Relaxed structures: Cmme Pb2OClF(010) on F-43m AlP(110)

2 cells of Pb2OClF(010) on 3 of AlP(110), with [100] along [001]; the film is strained by +1.1% and −4.6% in the plane and +1.9% along its normal. The learned potential PET-MAD placed the film on the substrate, for up to three pairs of terminations. DFT then relaxed up to 6 Å on each side of the interface, with the rest of the substrate held and the rest of the film rigid, and the same atoms of each slab alone.

The interface (30 Al, 12 Cl, 12 F, 12 O, 30 P and 24 Pb atoms), relaxed in r2SCAN+rVV10:
120
Lattice="0 5.4636 0 -11.59 0 0 0 0 51.2" pbc="T T F"
P -7.732 1.223 6.806
P -3.868 1.223 6.806
P -0.005 1.223 6.806
Al -9.663 2.326 7.414
Al -5.799 2.326 7.414
Al -1.936 2.326 7.414
Al -7.728 0.003 8.828
Al -3.864 0.003 8.828
Al -0.001 0.003 8.828
P -9.66 4.099 8.923
P -5.797 4.099 8.923
P -1.934 4.099 8.923
P -7.727 1.342 10.821
P -3.863 1.342 10.821
P 0 1.342 10.821
Al -9.657 2.717 10.86
Al -5.794 2.717 10.86
Al -1.93 2.717 10.86
Al -7.727 0 12.768
Al -3.863 0 12.768
Al 0 0 12.768
P -9.658 4.098 12.768
P -5.795 4.098 12.768
P -1.932 4.098 12.768
P -7.727 1.366 14.7
P -3.863 1.366 14.7
P 0 1.366 14.7
Al -9.658 2.732 14.7
Al -5.795 2.732 14.7
Al -1.932 2.732 14.7
Al -7.727 0 16.631
Al -3.863 0 16.631
Al 0 0 16.631
P -9.658 4.098 16.631
P -5.795 4.098 16.631
P -1.932 4.098 16.631
P -7.727 1.366 18.563
P -3.863 1.366 18.563
P 0 1.366 18.563
Al -9.658 2.732 18.563
Al -5.795 2.732 18.563
Al -1.932 2.732 18.563
Al -7.722 5.427 20.445
Al -3.841 0.003 20.496
P -9.673 4.091 20.491
P -5.777 4.082 20.515
Al -0.028 5.461 20.484
P -1.936 4.065 20.55
P -7.725 1.379 22.346
P -3.828 1.372 22.439
P -0.033 1.378 22.408
Al -9.68 2.708 22.426
Al -5.772 2.698 22.462
Al -1.928 2.8 22.604
Al -7.748 5.083 23.826
Al -11.524 5.295 24.158
Al -3.909 5.301 24.209
P -9.624 3.935 24.406
P -5.844 3.965 24.445
P -1.915 4.082 24.644
Cl -10.932 1.129 25.971
Cl -4.509 1.122 26.024
Pb -7.496 1.116 27.352
Pb -4.845 3.841 27.442
Pb -10.836 3.848 27.471
Pb -1.771 1.128 27.591
F -9.124 2.461 28.636
F -9.126 5.218 28.643
O -6.297 2.471 28.684
O -6.295 5.209 28.688
F -3.364 2.473 28.95
O -0.484 2.487 28.907
F -3.364 5.218 28.941
O -0.486 5.213 28.903
Pb -7.574 3.844 30.008
Pb -10.74 1.114 30.126
Pb -5.028 1.107 30.111
Pb -1.756 3.852 30.249
Cl -7.546 1.111 31.979
Cl -1.751 1.111 31.979
Cl -10.758 3.849 31.979
Cl -4.963 3.849 31.979
Pb -10.761 1.124 33.821
Pb -4.966 1.124 33.821
Pb -7.542 3.835 33.821
Pb -1.747 3.835 33.821
F -9.152 5.209 35.146
O -6.253 5.213 35.148
F -3.357 5.209 35.146
O -0.458 5.213 35.148
F -9.154 2.479 35.161
O -6.254 2.479 35.162
F -3.359 2.479 35.161
O -0.459 2.479 35.162
Pb -7.544 1.103 36.488
Pb -1.749 1.103 36.488
Pb -10.761 3.854 36.488
Pb -4.966 3.854 36.488
Cl -10.758 1.117 38.331
Cl -4.963 1.117 38.331
Cl -7.546 3.843 38.331
Cl -1.751 3.843 38.331
Pb -7.528 1.117 40.217
Pb -1.733 1.117 40.217
Pb -10.748 3.848 40.187
Pb -4.953 3.848 40.187
F -9.136 2.503 41.506
O -6.227 2.499 41.547
F -3.341 2.503 41.506
O -0.432 2.499 41.547
F -9.134 5.192 41.503
O -6.224 5.199 41.547
F -3.339 5.192 41.503
O -0.429 5.199 41.547
Pb -10.834 1.117 42.896
Pb -5.039 1.117 42.896
Pb -7.613 3.849 42.86
Pb -1.818 3.849 42.86
Cl -7.455 1.123 44.398
Cl -1.66 1.123 44.398

The strained slab of Cmme Pb2OClF(010) alone (12 Cl, 12 F, 12 O and 24 Pb atoms), relaxed in r2SCAN+rVV10:
60
Lattice="0 5.4636 0 -11.59 0 0 0 0 32" pbc="T T F"
Cl -10.845 1.121 6.809
Cl -5.051 1.121 6.809
Pb -7.463 1.12 8.278
Pb -1.668 1.12 8.278
Pb -10.688 3.852 8.313
Pb -4.894 3.852 8.313
O -6.287 2.504 9.623
O -0.492 2.504 9.622
O -6.287 5.201 9.624
O -0.492 5.201 9.624
F -9.17 2.513 9.663
F -3.375 2.512 9.663
F -9.17 5.191 9.665
F -3.375 5.191 9.664
Pb -10.773 1.12 10.948
Pb -4.978 1.12 10.948
Pb -7.557 3.852 10.985
Pb -1.762 3.852 10.984
Cl -7.544 1.116 12.82
Cl -1.749 1.116 12.82
Cl -10.756 3.854 12.821
Cl -4.961 3.854 12.821
Pb -10.759 1.129 14.662
Pb -4.964 1.129 14.662
Pb -7.54 3.84 14.663
Pb -1.745 3.84 14.663
F -9.152 2.483 16.003
O -6.252 2.484 16.004
F -3.357 2.483 16.003
O -0.457 2.484 16.004
F -9.15 5.214 15.988
O -6.251 5.218 15.99
F -3.355 5.214 15.988
O -0.456 5.218 15.99
Pb -7.542 1.108 17.33
Pb -1.747 1.108 17.33
Pb -10.759 3.859 17.33
Pb -4.964 3.859 17.33
Cl -10.756 1.122 19.173
Cl -4.961 1.122 19.173
Cl -7.544 3.848 19.173
Cl -1.749 3.848 19.173
Pb -10.746 3.853 21.028
Pb -4.951 3.853 21.028
Pb -7.526 1.122 21.059
Pb -1.731 1.122 21.059
F -9.134 2.508 22.348
F -3.339 2.508 22.348
F -9.132 5.197 22.345
F -3.337 5.197 22.345
O -6.225 2.504 22.388
O -0.43 2.504 22.388
O -6.221 5.204 22.389
O -0.426 5.204 22.389
Pb -10.832 1.122 23.738
Pb -5.037 1.122 23.738
Pb -7.611 3.854 23.701
Pb -1.816 3.854 23.701
Cl -7.452 1.127 25.24
Cl -1.657 1.127 25.24
